Relaxed surfaces of TiHfN2 (R-3m)

Miller indices refer to the conventional cell with roughly a = 3.1 Å, c = 15.1 Å. A slab's termination, or an adsorbate's site, needn't be the most stable one. Unless it was free, the lattice is the bulk crystal's, which may come from another functional.

A (10-14) slab with CO added as an adsorbate (CHf8N16OTi8), relaxed in RPBE with the first 16 atoms held:
34
Lattice="-6.3044 0 0 -3.1522 -6.2553 0 0 0 21.7075" pbc="T T F"
N -6.304 -3.124 6.232
N -3.152 -3.124 6.232
N -6.304 -0.049 6.212
N -3.152 -0.049 6.212
Hf -7.881 -4.738 6.335
Hf -4.728 -4.738 6.335
Ti -4.728 -1.536 6.444
Ti -1.576 -1.536 6.444
N -7.881 -4.736 8.455
N -4.728 -4.736 8.455
Hf -6.304 -3.131 8.529
Hf -3.152 -3.131 8.529
N -4.728 -1.534 8.468
N -1.576 -1.534 8.468
Ti -6.304 -0.034 8.478
Ti -3.152 -0.034 8.478
N -6.304 -6.19 10.708
Ti -7.829 -4.664 10.748
Ti -4.78 -4.664 10.748
N -6.304 -3.12 10.746
N -3.152 -3.149 10.745
Hf -4.715 -1.512 10.689
Hf -1.59 -1.512 10.689
N -3.152 -6.181 10.766
Ti -6.304 -3.119 12.766
Ti -3.152 -3.143 12.757
Hf -3.152 -6.194 12.89
N -4.748 -1.571 12.948
N -1.557 -1.571 12.948
Hf -6.304 -6.179 13.011
N -7.905 -4.599 12.953
N -4.704 -4.599 12.953
C -6.303 -6.07 15.309
O -6.302 -5.963 16.465

A (10-14) slab with CO added as an adsorbate (CHf8N16OTi8), relaxed in RPBE with the first 16 atoms held:
34
Lattice="-6.3044 0 0 -3.1522 -6.2553 0 0 0 21.7075" pbc="T T F"
N -6.304 -3.124 6.232
N -3.152 -3.124 6.232
N -6.304 -0.049 6.212
N -3.152 -0.049 6.212
Hf -7.881 -4.738 6.335
Hf -4.728 -4.738 6.335
Ti -4.728 -1.536 6.444
Ti -1.576 -1.536 6.444
N -7.881 -4.736 8.455
N -4.728 -4.736 8.455
Hf -6.304 -3.131 8.529
Hf -3.152 -3.131 8.529
N -4.728 -1.534 8.468
N -1.576 -1.534 8.468
Ti -6.304 -0.034 8.478
Ti -3.152 -0.034 8.478
N -3.152 -3.136 10.729
Hf -4.719 -1.556 10.695
Hf -1.586 -1.556 10.695
N -6.305 -6.187 10.755
N -3.152 -6.193 10.758
Ti -7.916 -4.62 10.75
Ti -4.693 -4.62 10.751
N -6.305 -3.146 10.752
Ti -6.304 -3.133 12.771
Hf -6.305 -6.197 12.871
Hf -3.153 -6.2 12.883
Ti -3.153 -3.14 12.901
N -7.848 -4.644 12.952
N -4.762 -4.645 12.951
N -4.76 -1.526 12.954
N -1.545 -1.526 12.954
C -3.158 -3.174 15.041
O -3.165 -3.231 16.202
